Relaxed structures from a DFT study of the reaction Si-O + HCl → Si-Cl + H-O of one molecule with one Si-O bond in organosilicate glass (SiCOH) with CH2 as a quarter of its bridges (modelled as Si32C16O48H32)

They can include metastable forms, forms that only their symmetry keeps from distorting, and reference structures, such as a clean host or a free molecule. Many lattices were held, and may come from another functional. Learned potentials proposed many of the starting structures, and made any amorphous part.

A cell of the film after the reaction (16 C, 1 Cl, 33 H, 48 O and 32 Si atoms), relaxed in r2SCAN+rVV10:
130
Lattice="11.7516 0.0653 0.281 0.067 12.158 -0.0849 0.2799 -0.0834 11.991" pbc="T T T"
H 4.894 3.307 0.244
Si 5.51 5.639 0.224
O 7.121 5.905 0.317
H 4.795 7.977 0.31
Si 7.95 7.268 0.628
C 4.442 0.162 0.662
O 1.712 0.789 0.725
Si 2.745 6.69 0.733
O 7.348 10.537 0.79
H 9.811 1.015 0.907
C 4.535 7.075 0.878
H 4.738 1.174 0.964
C 5.068 4.03 1.052
Si 1.444 2.332 1.156
O 0.275 10.713 1.169
O 9.38 6.896 1.299
O 1.788 7.822 1.429
Si 10.404 10.879 1.39
H 5.922 3.662 1.636
O 2.572 5.323 1.635
O 7.065 8.117 1.72
C 9.809 0.443 1.845
H 4.76 7.279 1.93
Si 6.711 9.671 2.011
O 2.666 2.799 2.123
Si 3.578 4.152 2.149
O 5.123 9.931 2.065
Si 4.272 11.334 2.125
H 8.768 0.427 2.193
O 11.79 2.476 2.201
O 2.719 10.95 2.367
O 9.823 9.821 2.494
Si 1.109 10.878 2.583
Si 9.888 6.647 2.833
Si 1.038 7.916 2.866
O 11.412 7.151 3.042
Si 10.899 1.372 3.053
O 9.786 5.045 3.12
O 0.805 9.452 3.325
O 7.412 10.036 3.436
O 4.905 12.157 3.364
C 0.34 0.138 3.65
O 4.111 4.452 3.663
H 8.755 2.208 3.818
Si 8.903 9.412 3.761
H 7.789 7.238 3.913
O 1.992 7.307 4.016
C 8.823 7.586 4.01
H 1.151 0.734 4.096
C 9.777 2.34 4.196
Si 9.982 4.147 4.46
H 11.628 11.906 4.697
O 6.486 3.995 4.847
Si 5.09 0.629 4.902
H 7.518 1.1 4.885
O 4.557 2.166 4.855
Si 4.868 3.738 4.905
H 4.692 7.175 4.95
O 11.461 4.481 5.029
H 9.167 7.326 5.017
O 9.501 10.131 5.09
H 9.799 1.883 5.198
C 6.822 0.574 5.543
Si 2.366 6.906 5.524
H 7.204 11.68 5.462
O 8.91 4.649 5.596
O 1.949 5.354 5.705
C 4.137 7.174 5.898
O 4.242 11.98 5.902
Si 0.591 4.575 6.084
Si 7.407 4.376 6.177
O 4.42 4.373 6.325
H 4.292 8.155 6.367
H 7.021 6.808 6.502
O 10.61 8.157 6.54
O 1.012 3.123 6.616
O 1.442 7.718 6.65
Si 10.037 9.698 6.554
O 11.293 10.664 6.925
Si 4.821 5.831 6.983
C 6.695 5.891 7.01
Si 6.904 1.263 7.283
H 7.697 9.786 7.269
O 0.196 0.865 7.436
Si 4.017 0.381 7.51
O 2.805 1.437 7.512
C 7.482 3.018 7.451
Si 11.697 7.426 7.501
H 10.366 5.388 7.641
Si 1.316 1.996 7.701
H 8.539 2.949 7.749
C 11.438 5.616 7.65
C 8.668 9.823 7.78
O 5.396 1.127 7.922
H 7.073 5.941 8.04
H 2.42 8.5 7.97
O 7.918 0.39 8.222
Si 11.659 11.618 8.189
H 6.956 3.385 8.347
O 4.077 5.928 8.424
H 8.719 8.942 8.431
O 3.799 11.299 8.396
H 11.829 5.32 8.634
O 2.865 8.883 8.745
O 1.181 11.002 8.71
Si 8.759 11.331 8.844
O 10.326 11.719 9.101
O 1.211 2.573 9.22
Si 2.645 10.435 9.152
Cl 11.52 8.243 9.383
O 3.437 3.833 9.876
Si 3.884 5.396 9.943
Si 2.389 2.705 10.335
O 8.132 11.027 10.311
O 3.178 1.292 10.501
H 2.583 7.371 10.471
H 9.188 7.902 10.48
O 5.367 5.452 10.63
H 7.434 8.112 10.554
H 1.635 5.921 10.796
C 2.631 6.366 10.919
C 2.827 10.613 10.961
C 8.369 8.248 11.118
H 3.635 9.943 11.29
H 1.912 10.254 11.446
Si 8.585 10.041 11.517
Si 3.155 0.142 11.688
O 1.717 3.114 11.762
O 10.142 10.3 11.927
H 5.612 11.82 11.976

A cell of the film after the gas was taken out (16 C, 32 H, 48 O and 32 Si atoms), relaxed in r2SCAN+rVV10:
128
Lattice="11.7516 0.0653 0.281 0.067 12.158 -0.0849 0.2799 -0.0834 11.991" pbc="T T T"
H 5.158 3.325 0.137
O 7.237 6.026 0.138
H 4.802 8.015 0.13
C 4.558 11.67 0.155
H 5.146 0.389 0.328
Si 2.798 6.61 0.524
O 1.986 0.651 0.604
C 4.571 7.1 0.692
Si 8.143 7.234 0.743
C 5.252 4.093 0.918
O 7.256 10.435 0.894
Si 1.701 2.184 1.037
O 1.72 7.68 1.139
O 0.158 10.889 1.117
O 2.68 5.245 1.43
H 6.104 3.801 1.546
O 9.433 6.655 1.535
Si 10.303 11.153 1.554
H 9.374 1.3 1.808
O 0.288 2.229 1.788
H 4.753 7.311 1.751
O 7.171 7.993 1.826
Si 4.227 11.029 1.864
O 2.909 2.71 1.984
Si 3.723 4.121 1.97
O 2.695 10.536 1.981
Si 6.741 9.524 2.135
O 5.152 9.729 2.248
O 9.773 9.865 2.431
Si 1.148 10.739 2.422
C 9.828 0.589 2.51
Si 1.147 7.794 2.66
Si 10.036 6.521 3.048
O 4.5 0.007 3.059
O 11.616 6.885 3.078
O 0.714 9.3 3.068
H 9.073 0.378 3.28
Si 11.331 1.41 3.275
O 4.158 4.442 3.51
O 9.848 4.965 3.503
O 7.45 9.902 3.548
C 0.764 0.019 3.618
O 2.363 7.387 3.647
Si 9.015 9.451 3.809
H 1.709 0.509 3.886
C 9.124 7.648 4.2
H 8.095 7.27 4.28
H 0.429 11.806 4.487
Si 4.618 0.493 4.593
O 4.189 2.062 4.632
H 0.42 2.811 4.58
C 11.117 2.591 4.698
H 4.972 6.79 4.692
Si 4.707 3.573 4.76
O 6.336 3.586 4.793
H 7.062 0.751 4.882
Si 10.143 4.146 4.883
O 9.562 10.346 5.05
Si 2.616 7.09 5.217
H 9.597 7.514 5.182
H 6.548 11.328 5.308
C 6.253 0.243 5.423
O 3.561 11.883 5.426
O 1.799 5.718 5.533
H 10.853 1.991 5.58
O 8.764 3.778 5.649
C 4.408 6.99 5.614
O 10.936 5.22 5.839
H 4.732 7.971 5.986
Si 7.23 3.819 6.167
O 4.246 4.237 6.165
O 1.976 8.253 6.174
Si 0.531 5.29 6.447
H 7.187 6.289 6.39
O 11.172 8.902 6.595
Si 10.127 10.14 6.554
Si 4.855 5.637 6.798
O 2.043 1.445 6.913
C 6.714 5.449 6.917
O 10.93 11.509 6.926
Si 3.17 0.283 7.007
O 0.89 3.824 7.014
Si 6.158 0.851 7.193
Si 0.695 8.283 7.17
H 7.903 9.385 7.299
C 6.95 2.508 7.466
O 4.561 0.884 7.595
Si 0.989 2.391 7.688
C 0.318 6.572 7.763
C 8.779 9.829 7.79
O 2.671 11.232 7.823
H 7.942 2.301 7.897
O 11.265 1.766 7.968
H 7.05 5.49 7.961
O 4.126 5.846 8.245
O 6.933 11.959 8.157
H 6.375 2.974 8.282
Si 10.883 0.25 8.368
O 1.008 9.279 8.419
H 11.069 6.585 8.492
H 9.168 9.062 8.473
H 1.04 6.338 8.557
Si 8.236 11.278 8.815
Si 1.593 10.718 8.926
O 9.4 0.201 9.009
O 0.329 11.756 9.006
O 1.426 2.573 9.22
O 3.743 3.703 9.78
Si 4.033 5.308 9.775
Si 2.66 2.6 10.24
O 3.372 1.144 10.331
H 2.562 7.2 10.251
O 7.896 10.803 10.334
H 3.194 9.803 10.443
O 5.504 5.503 10.459
H 8.368 7.999 10.481
H 1.753 5.68 10.634
C 2.421 10.578 10.557
C 2.709 6.214 10.716
H 9.984 8.195 11.161
H 1.706 10.197 11.298
Si 3.252 12.061 11.321
C 8.914 8.322 11.377
Si 8.579 10.135 11.647
H 5.394 10.855 11.552
O 2.01 2.998 11.673
Si 5.913 5.626 12.051
O 9.938 10.934 12.052

A cell of the film with the gas or its products, at a minimum along the reaction's path (16 C, 1 Cl, 33 H, 48 O and 32 Si atoms), relaxed in r2SCAN+rVV10:
130
Lattice="11.8382 0.1619 0.2626 0.1612 11.999 0.07 0.2624 0.0721 12.0268" pbc="T T T"
H 0.135 0.328 0.038
C 9.383 9.165 0.297
O 8.184 4.012 0.481
H 9.724 10.092 0.779
H 1.54 1.041 0.854
O 4.826 1.41 0.876
O 8.42 6.574 0.934
O 2.394 9.915 1.012
H 7.432 11.473 1.083
H 4.162 3.846 1.353
Si 5.854 9.658 1.537
Si 8.121 5.143 1.65
Si 8.503 8.084 1.567
H 7.322 2.426 1.725
O 6.972 8.537 1.888
C 6.688 11.281 1.865
H 1.171 4.877 2.081
Si 5.637 0.855 2.187
O 6.656 5.087 2.331
C 4.131 4.055 2.429
H 10.35 4.783 2.496
H 3.982 5.145 2.523
H 2.361 7.423 2.5
O 4.567 9.487 2.507
Si 2.955 9.708 2.512
C 6.738 2.25 2.636
H 0.307 3.477 2.737
H 7.271 11.064 2.777
O 2.375 1.718 2.905
C 1.081 4.221 2.956
C 9.377 4.93 2.985
Si 5.864 3.843 3.102
H 1.036 8.398 3.119
H 10.399 8.45 3.098
C 9.388 8.037 3.22
C 2.122 8.241 3.195
Si 2.672 3.303 3.258
O 2.583 11.061 3.321
O 4.631 0.543 3.45
H 7.448 1.982 3.422
H 9.19 4.026 3.58
Si 3.029 0.471 3.75
H 8.857 8.732 3.886
Si 9.64 6.407 4.108
Si 0.636 5.191 4.455
O 11.221 6.367 4.532
O 3.042 3.35 4.855
C 6.058 4.11 4.945
O 1.907 6.086 4.899
Si 2.439 7.612 4.885
H 7.032 4.622 5.014
H 6.934 0.791 5.102
O 4.023 7.545 5.247
H 5.313 4.854 5.268
C 2.623 0.664 5.522
O 8.754 6.295 5.49
H 1.536 0.53 5.613
H 8.266 1.837 5.616
O 0.303 4.147 5.664
C 7.31 1.397 5.937
H 9.065 10.76 5.87
O 1.69 8.535 5.986
Si 3.121 2.321 6.119
O 6.471 7.364 6.119
H 3.252 11.865 6.17
Si 6.141 2.805 6.273
Si 4.991 7.881 6.485
O 4.643 2.279 6.666
Si 7.916 6.942 6.717
O 4.99 9.468 6.758
C 9.173 11.023 6.935
H 10.075 11.656 6.985
Si 0.928 4.039 7.149
O 2.116 2.946 7.237
Si 7.619 0.186 7.304
O 8.648 8.253 7.297
Si 0.893 8.939 7.325
O 11.147 9.028 7.293
O 6.758 3.481 7.623
O 1.523 5.476 7.612
O 6.361 11.446 7.628
O 1.288 10.471 7.723
O 4.459 7.183 7.842
Si 9.647 9.438 7.771
O 7.689 5.907 7.948
Si 5.162 10.474 8.015
O 3.779 11.256 8.226
O 11.567 3.814 8.428
O 1.277 7.906 8.526
O 8.006 0.911 8.718
Si 6.887 4.684 8.663
Si 2.275 11.156 8.841
Si 1.511 6.356 8.977
O 1.752 0.701 9.133
O 5.399 5.127 9.147
Si 4.505 6.463 9.287
O 9.686 9.52 9.399
O 5.492 9.716 9.391
H 3.946 2.553 9.59
O 2.966 6.183 9.709
Cl 10.813 0.263 10.02
Si 11.607 4.074 10.037
O 7.682 4.179 9.972
H 11.095 6.441 10.154
Si 7.603 0.682 10.26
H 2.785 9.215 10.255
C 2.149 10.104 10.337
O 0.873 2.937 10.421
C 12.012 5.865 10.351
O 5.184 7.379 10.436
H 1.116 9.748 10.43
O 6.03 0.87 10.474
Si 1.862 1.649 10.482
O 7.554 8.604 10.532
C 3.592 2.311 10.601
O 10.176 3.648 10.631
Si 5.951 8.788 10.618
H 10.17 1.161 10.688
Si 8.776 9.668 10.738
O 8.173 11.192 10.839
Si 8.64 3.465 11.042
O 8.366 1.849 11.13
H 0.428 5.861 11.144
H 3.581 3.249 11.17
Si 4.701 1.076 11.377
O 4.142 11.625 11.537
Si 2.634 11.052 11.817
C 1.47 0.592 11.972
O 5.606 9.436 12.047
H 10.564 8.683 12.07

A cell of the film with the gas or its products, at a minimum along the reaction's path (16 C, 1 Cl, 33 H, 48 O and 32 Si atoms), relaxed in r2SCAN+rVV10:
130
Lattice="11.8382 0.1619 0.2626 0.1612 11.999 0.07 0.2624 0.0721 12.0268" pbc="T T T"
H 0.093 0.218 0.038
C 9.435 9.101 0.272
O 8.047 4.057 0.521
H 9.896 9.977 0.752
H 1.431 0.972 0.936
O 4.8 1.437 0.852
O 8.323 6.603 0.979
O 2.407 9.828 1.041
H 7.443 11.537 1.096
H 4.127 3.876 1.474
Si 8.54 8.103 1.597
Si 5.918 9.702 1.609
Si 8.053 5.171 1.708
H 7.294 2.495 1.801
C 6.703 11.351 1.883
O 7.065 8.635 2.031
Si 5.607 0.9 2.181
H 1.102 4.877 2.214
H 10.33 4.839 2.469
O 6.625 5.115 2.468
O 4.609 9.519 2.547
Si 2.991 9.681 2.542
C 4.089 4.072 2.553
H 2.515 7.374 2.553
C 6.691 2.284 2.691
H 3.93 5.159 2.657
H 7.292 11.178 2.801
H 0.248 3.483 2.894
H 10.603 8.236 2.894
O 2.329 1.72 2.959
C 9.37 4.964 2.992
C 1.034 4.221 3.091
H 1.124 8.293 3.115
Si 5.83 3.86 3.218
C 9.556 8.028 3.16
C 2.213 8.187 3.23
O 2.57 11.049 3.302
O 4.599 0.553 3.432
Si 2.624 3.297 3.357
H 7.382 1.964 3.477
H 9.218 4.048 3.581
Si 3.006 0.456 3.76
H 9.247 8.853 3.816
Si 9.642 6.432 4.126
Si 0.621 5.199 4.596
O 11.18 6.342 4.679
Si 2.484 7.606 4.94
O 2.983 3.306 4.957
O 1.906 6.099 5.002
H 6.873 0.742 5.15
C 6.037 4.078 5.074
H 7.021 4.572 5.146
O 4.061 7.555 5.347
H 5.305 4.828 5.419
O 8.638 6.408 5.426
C 2.627 0.585 5.543
H 1.548 0.404 5.637
H 8.22 1.755 5.692
O 0.312 4.188 5.832
C 7.256 1.325 6
O 1.703 8.571 5.978
H 8.246 10.214 6.037
H 3.293 11.779 6.149
Si 3.076 2.237 6.185
O 6.54 7.739 6.237
H 9.646 11.241 6.287
Si 6.1 2.732 6.371
Si 4.985 7.998 6.59
O 4.596 2.205 6.731
Si 7.887 6.98 6.744
C 8.831 10.73 6.817
O 4.719 9.56 6.918
Cl 11.044 1.205 7.063
O 11.148 9.094 7.249
O 2.067 2.822 7.329
Si 0.967 4.013 7.293
Si 0.887 8.94 7.312
Si 7.697 12.087 7.421
O 8.816 8.007 7.562
O 1.291 10.454 7.741
O 6.684 3.335 7.775
O 1.685 5.391 7.768
O 7.485 5.815 7.784
Si 9.646 9.381 7.799
O 6.229 11.482 7.769
O 4.581 7.165 7.908
H 11.838 1.172 8.088
Si 4.996 10.563 8.166
O 3.666 11.439 8.433
O 1.259 7.878 8.491
O 11.614 3.871 8.611
O 8.07 0.77 8.737
Si 6.838 4.638 8.688
Si 2.136 11.163 8.93
Si 1.586 6.381 9.053
O 1.368 0.648 9.237
O 5.37 5.073 9.247
H 3.878 2.202 9.431
Si 4.586 6.481 9.368
O 9.802 9.673 9.404
O 5.3 9.741 9.512
O 3.035 6.335 9.813
O 7.778 4.306 9.951
Si 11.653 4.147 10.215
Si 7.692 0.706 10.304
H 11.201 6.508 10.319
H 2.686 9.189 10.26
O 7.587 8.816 10.396
C 2.069 10.084 10.398
O 6.095 0.742 10.543
C 3.572 2.129 10.484
C 12.121 5.927 10.487
O 5.363 7.361 10.483
H 1.033 9.749 10.538
Si 1.782 1.601 10.557
O 0.882 2.954 10.595
Si 5.992 8.84 10.648
Si 8.873 9.755 10.742
O 10.209 3.818 10.828
H 3.643 3.145 10.894
O 8.428 11.309 10.983
O 8.362 1.959 11.081
Si 8.648 3.558 11.081
H 0.59 5.944 11.262
Si 4.718 0.989 11.371
O 4.144 11.551 11.622
Si 2.627 10.996 11.878
C 1.43 0.521 12.034
H 10.536 8.516 12.017
O 5.724 9.413 12.119

A cell of the film with the gas or its products, at a minimum along the reaction's path (16 C, 1 Cl, 33 H, 48 O and 32 Si atoms), relaxed in r2SCAN+rVV10:
130
Lattice="11.8382 0.1619 0.2626 0.1612 11.999 0.07 0.2624 0.0721 12.0268" pbc="T T T"
O 8.182 4.195 0.37
H 9.654 10.117 0.493
H 1.316 0.936 0.891
O 4.897 1.497 0.871
O 8.364 6.659 0.93
O 2.236 9.836 1.094
H 7.459 11.435 1.097
H 4.248 3.873 1.415
Si 8.551 8.155 1.549
Si 5.897 9.638 1.535
Si 8.147 5.219 1.628
H 7.46 2.444 1.788
C 6.682 11.283 1.854
O 7.066 8.618 2.031
H 1.281 4.858 2.1
Si 5.697 0.882 2.179
H 10.441 4.875 2.301
O 6.73 5.08 2.387
O 4.552 9.408 2.407
C 4.213 4.038 2.499
H 2.279 7.402 2.49
Si 2.951 9.653 2.534
H 4.049 5.123 2.632
C 6.828 2.248 2.665
H 0.39 3.441 2.688
H 10.698 8.26 2.679
H 7.244 11.069 2.781
C 9.498 4.987 2.853
O 2.428 1.682 2.953
C 1.153 4.181 2.955
C 9.676 8.068 3.038
Si 5.953 3.835 3.167
C 2.102 8.199 3.227
H 1.025 8.412 3.196
Si 2.744 3.267 3.297
O 2.689 11.025 3.36
O 4.71 0.571 3.452
H 7.503 1.937 3.469
H 9.37 4.076 3.452
H 9.442 8.883 3.737
Si 3.118 0.444 3.783
Si 9.751 6.458 3.976
Si 0.678 5.116 4.465
O 11.255 6.294 4.6
O 3.125 3.317 4.893
O 1.963 6.001 4.905
Si 2.47 7.534 4.879
C 6.177 4.113 5.008
H 7.16 4.612 5.043
H 6.994 0.808 5.22
O 8.657 6.455 5.193
O 4.058 7.55 5.204
H 5.45 4.883 5.32
C 2.794 0.627 5.575
O 0.355 4.019 5.633
H 1.721 0.45 5.732
H 8.353 1.818 5.736
O 6.487 7.792 5.934
O 1.772 8.432 6.018
H 9.242 10.921 5.952
C 7.384 1.406 6.056
Si 3.238 2.307 6.167
H 3.479 11.835 6.184
Si 6.26 2.846 6.379
Si 7.879 7.149 6.429
Si 4.974 8.023 6.438
O 4.744 2.356 6.768
O 4.763 9.583 6.815
C 9.273 11.084 7.042
Si 0.947 3.934 7.133
O 8.771 8.315 7.063
O 11.247 9.085 7.179
H 10.144 11.742 7.205
O 2.179 2.892 7.263
Si 0.963 8.883 7.319
Si 7.671 0.18 7.417
O 1.446 5.416 7.562
O 7.5 6.077 7.557
O 6.931 3.537 7.711
Si 9.751 9.424 7.699
O 1.443 10.384 7.717
O 6.405 11.414 7.668
O 4.577 7.193 7.772
Si 5.147 10.522 8.089
O 11.6 3.658 8.406
O 3.835 11.403 8.437
Si 6.975 4.915 8.533
O 1.225 7.833 8.537
O 8.056 0.89 8.845
Si 1.477 6.272 8.937
Si 2.289 11.116 8.899
O 5.47 5.163 9.104
O 1.512 0.584 9.183
Si 4.508 6.458 9.212
O 9.803 9.244 9.319
O 5.499 9.653 9.388
H 3.951 2.163 9.492
O 2.972 6.098 9.573
O 8.026 4.931 9.769
Si 11.577 3.954 10.009
H 11.084 6.347 10.135
Si 7.697 0.421 10.35
C 11.992 5.752 10.323
H 2.876 9.176 10.297
O 5.059 7.365 10.434
O 7.554 8.275 10.35
C 2.209 10.042 10.379
O 8.004 10.792 10.416
Si 1.801 1.54 10.503
C 3.607 2.056 10.531
O 0.855 2.865 10.459
O 10.101 3.527 10.526
H 1.185 9.65 10.455
Si 5.993 8.678 10.568
Si 8.755 9.372 10.557
O 6.124 0.547 10.722
O 7.504 2.607 10.718
Si 8.572 3.872 10.851
H 3.676 3.058 10.978
H 0.415 5.736 11.117
Si 4.727 0.91 11.461
H 6.868 2.622 11.451
Cl 9.269 0.746 11.713
H 0.299 0.251 11.934
Si 2.584 10.971 11.906
O 4.13 11.517 11.858
C 1.37 0.487 11.973
H 10.542 8.633 12.008
O 5.812 9.34 12.018
C 9.607 9.19 12.189

A cell of the film after the reaction (16 C, 1 Cl, 33 H, 48 O and 32 Si atoms), relaxed in r2SCAN+rVV10:
130
Lattice="11.8382 0.1619 0.2626 0.1612 11.999 0.07 0.2624 0.0721 12.0268" pbc="T T T"
C 1.229 0.507 0.03
H 0.155 0.284 0.069
O 7.889 4.086 0.294
H 9.749 9.984 0.472
O 8.274 6.567 0.84
H 1.509 1.017 0.962
O 4.753 1.39 0.978
O 2.41 9.923 1.105
H 7.447 11.481 1.098
H 4.204 3.841 1.493
Si 8.566 8.057 1.452
Si 8.032 5.129 1.552
Si 5.951 9.628 1.57
H 7.353 2.429 1.766
C 6.706 11.284 1.88
O 7.136 8.601 2.008
Si 5.658 0.844 2.233
H 1.232 4.812 2.18
H 10.376 4.796 2.184
O 6.678 5.058 2.429
H 2.419 7.382 2.489
H 10.759 7.967 2.476
O 4.638 9.412 2.5
C 4.173 4.019 2.575
Si 3.034 9.667 2.571
C 6.781 2.229 2.681
C 9.429 4.884 2.737
H 4.017 5.105 2.701
H 0.356 3.398 2.788
H 7.307 11.082 2.784
C 9.74 7.917 2.889
C 1.116 4.146 3.044
O 2.429 1.658 3.058
H 1.09 8.373 3.088
Si 5.919 3.804 3.216
C 2.169 8.188 3.194
H 9.316 3.959 3.319
H 7.5 1.915 3.445
Si 2.714 3.25 3.387
O 2.719 10.992 3.456
O 4.724 0.529 3.552
H 9.636 8.787 3.552
Si 3.13 0.421 3.879
Si 9.671 6.353 3.881
Si 0.606 5.097 4.533
O 11.11 6.164 4.626
Si 2.437 7.573 4.888
O 3.092 3.335 4.985
O 1.824 6.08 4.952
O 8.508 6.459 5.032
C 6.173 4.076 5.067
H 7.171 4.544 5.08
H 6.865 0.795 5.227
O 4.018 7.505 5.27
H 5.475 4.872 5.377
C 2.776 0.635 5.661
H 8.276 1.736 5.72
O 0.328 4.026 5.736
H 1.698 0.462 5.791
H 8.871 10.641 5.773
O 6.479 7.905 5.973
O 1.761 8.576 5.96
C 7.308 1.347 6.07
Si 3.202 2.319 6.255
Si 7.84 7.119 6.348
H 3.441 11.85 6.296
Si 6.231 2.804 6.434
Si 4.946 8.041 6.471
H 9.978 11.584 6.75
C 9.104 10.915 6.813
O 4.712 2.371 6.858
O 4.641 9.58 6.863
O 8.863 8.114 7.069
Si 0.939 3.972 7.228
O 11.247 9.104 7.19
Si 0.97 8.973 7.297
O 2.15 2.904 7.356
O 7.417 5.978 7.399
Si 7.769 12.049 7.433
O 1.48 5.453 7.602
Si 9.712 9.371 7.622
O 1.377 10.483 7.741
O 6.321 11.365 7.691
O 6.939 3.453 7.808
O 4.639 7.197 7.814
Si 5.047 10.512 8.137
O 11.604 3.764 8.547
Si 6.963 4.926 8.506
O 1.319 7.911 8.484
O 3.766 11.431 8.48
O 8.124 0.665 8.783
Si 1.529 6.362 8.941
Si 2.214 11.193 8.951
O 5.473 5.149 9.103
Si 4.543 6.467 9.249
O 9.706 9.384 9.248
O 1.501 0.681 9.262
H 7.549 2.644 9.305
O 5.392 9.655 9.446
H 3.986 2.247 9.512
O 3.003 6.147 9.6
O 8.045 4.986 9.715
Si 11.658 4.108 10.145
O 7.853 2.546 10.239
H 11.149 6.466 10.197
O 7.525 8.35 10.31
H 2.709 9.207 10.305
Si 7.773 0.502 10.375
C 12.08 5.908 10.381
C 2.101 10.111 10.424
O 5.108 7.335 10.486
Si 8.726 9.438 10.544
H 1.058 9.791 10.548
Si 1.855 1.638 10.572
C 3.659 2.157 10.558
O 0.912 2.975 10.569
Si 5.967 8.699 10.605
O 7.975 10.86 10.616
O 6.22 0.76 10.767
O 10.194 3.822 10.764
Si 8.597 3.914 10.8
H 3.743 3.164 10.989
H 0.534 5.941 11.158
Si 4.775 0.983 11.461
O 4.196 11.536 11.622
Cl 9.332 0.845 11.758
H 10.535 8.503 11.868
Si 2.66 11.039 11.897
C 9.64 9.098 12.109
O 5.797 9.324 12.071

A cell of the film with the gas or its products, at a minimum along the reaction's path (16 C, 1 Cl, 33 H, 48 O and 32 Si atoms), relaxed in r2SCAN+rVV10:
130
Lattice="11.8382 0.1619 0.2626 0.1612 11.999 0.07 0.2624 0.0721 12.0268" pbc="T T T"
C 9.456 9.04 0.276
O 8.03 3.972 0.505
Cl 4.426 6.538 0.689
H 9.909 9.908 0.776
H 1.301 0.968 0.885
O 4.656 1.377 0.992
O 8.305 6.528 0.962
O 2.258 9.886 1.045
H 7.413 11.532 1.176
H 5.353 5.993 1.444
H 4.021 3.824 1.478
Si 5.853 9.682 1.512
Si 8.488 8.047 1.557
H 7.168 2.438 1.746
Si 8.01 5.099 1.678
O 6.985 8.575 1.882
C 6.643 11.304 1.924
H 1.079 4.764 2.164
Si 5.54 0.839 2.265
O 6.518 5.067 2.359
O 4.529 9.47 2.418
H 10.22 4.698 2.536
H 2.395 7.331 2.469
Si 2.915 9.638 2.499
C 4.013 3.958 2.565
C 6.643 2.245 2.689
H 3.796 5.027 2.731
H 0.183 3.408 2.87
H 7.194 11.075 2.853
O 2.26 1.602 3
C 9.255 4.89 3.029
H 1.025 8.281 3.049
H 10.431 8.348 3.03
C 0.986 4.13 3.055
Si 5.756 3.805 3.197
C 9.403 7.994 3.19
C 2.11 8.143 3.152
H 7.407 1.973 3.422
Si 2.556 3.183 3.357
O 2.566 10.949 3.391
O 4.567 0.502 3.544
H 9.047 4.006 3.646
Si 2.964 0.372 3.83
H 8.929 8.737 3.848
Si 9.585 6.384 4.124
Si 0.585 5.146 4.539
O 11.153 6.296 4.58
O 1.866 6.055 4.944
Si 2.415 7.578 4.856
O 2.913 3.256 4.953
C 5.952 4.14 5.028
H 7.034 1.013 5.098
H 6.913 4.677 5.099
O 4.008 7.59 5.206
H 5.18 4.868 5.322
O 8.668 6.353 5.487
C 2.57 0.56 5.605
H 1.488 0.403 5.711
H 8.272 2.038 5.842
O 0.253 4.145 5.784
H 8.986 10.738 5.841
O 1.659 8.533 5.922
C 7.314 1.53 6.024
O 6.475 7.604 6.126
Si 3.038 2.226 6.206
H 3.218 11.763 6.236
Si 6.049 2.849 6.376
Si 4.923 7.832 6.509
O 4.573 2.235 6.722
Si 7.869 7.027 6.726
C 9.087 11.028 6.9
H 9.958 11.706 6.926
O 4.689 9.311 7.111
Si 7.492 0.159 7.25
O 11.142 9.091 7.237
O 6.188 11.437 7.221
O 2.021 2.833 7.328
Si 0.896 3.997 7.258
Si 0.889 8.937 7.273
O 8.685 8.249 7.379
O 4.482 6.769 7.643
O 1.584 5.395 7.708
O 1.321 10.45 7.689
O 6.556 3.547 7.759
Si 9.657 9.486 7.766
O 7.57 5.957 7.903
Si 5.101 10.577 8.03
O 3.74 11.376 8.363
O 1.26 7.882 8.455
O 11.527 3.846 8.56
O 7.78 0.724 8.751
Si 6.877 4.757 8.753
Si 2.2 11.152 8.872
Si 1.548 6.373 9.003
O 1.497 0.644 9.188
Si 4.535 6.522 9.245
O 9.788 9.641 9.39
O 5.806 10.193 9.424
H 3.956 2.233 9.512
O 5.508 5.255 9.48
O 3.008 6.302 9.739
O 7.866 4.247 9.914
O 5.14 7.8 10.011
Si 11.641 4.13 10.166
Si 7.628 0.642 10.349
H 11.158 6.494 10.258
H 2.75 9.195 10.262
C 2.091 10.068 10.344
C 12.081 5.92 10.432
H 1.063 9.687 10.419
Si 1.807 1.611 10.503
C 3.59 2.16 10.547
O 0.933 2.98 10.487
O 7.631 8.678 10.464
Si 6.05 9.024 10.505
Si 8.886 9.686 10.747
O 6.086 0.758 10.762
O 10.251 3.763 10.878
O 8.423 1.883 11.033
H 3.637 3.174 10.964
O 8.398 11.234 10.969
Si 8.685 3.484 11.068
H 0.54 5.934 11.211
Si 4.656 0.99 11.477
O 4.056 11.56 11.627
Si 2.532 11.011 11.844
H 0.264 0.337 11.921
C 1.342 0.543 11.959
H 10.559 8.453 12.035
O 5.708 9.532 11.983
